Relaxed surfaces of CuAl3P2Se2 (P-4m2)

Miller indices refer to the conventional cell with roughly a = 3.9 Å, c = 11.2 Å. A slab's termination, or an adsorbate's site, needn't be the most stable one. Unless it was free, the lattice is the bulk crystal's, which may come from another functional.

A (001) slab (3 Al, 1 Cu, 2 P and 2 Se atoms), relaxed in r2SCAN+rVV10 with the first 4 atoms held:
8
Lattice="3.8815 0 0 0 3.8815 0 0 0 23.8309" pbc="T T F"
Al 1.941 1.941 9.902
P 0 1.941 11.252
Al 0 0 12.616
P 1.941 0 13.98
Cu 0 0 7.256
Se 1.941 0 8.371
Al 1.941 1.941 15.407
Se 0 1.941 16.768
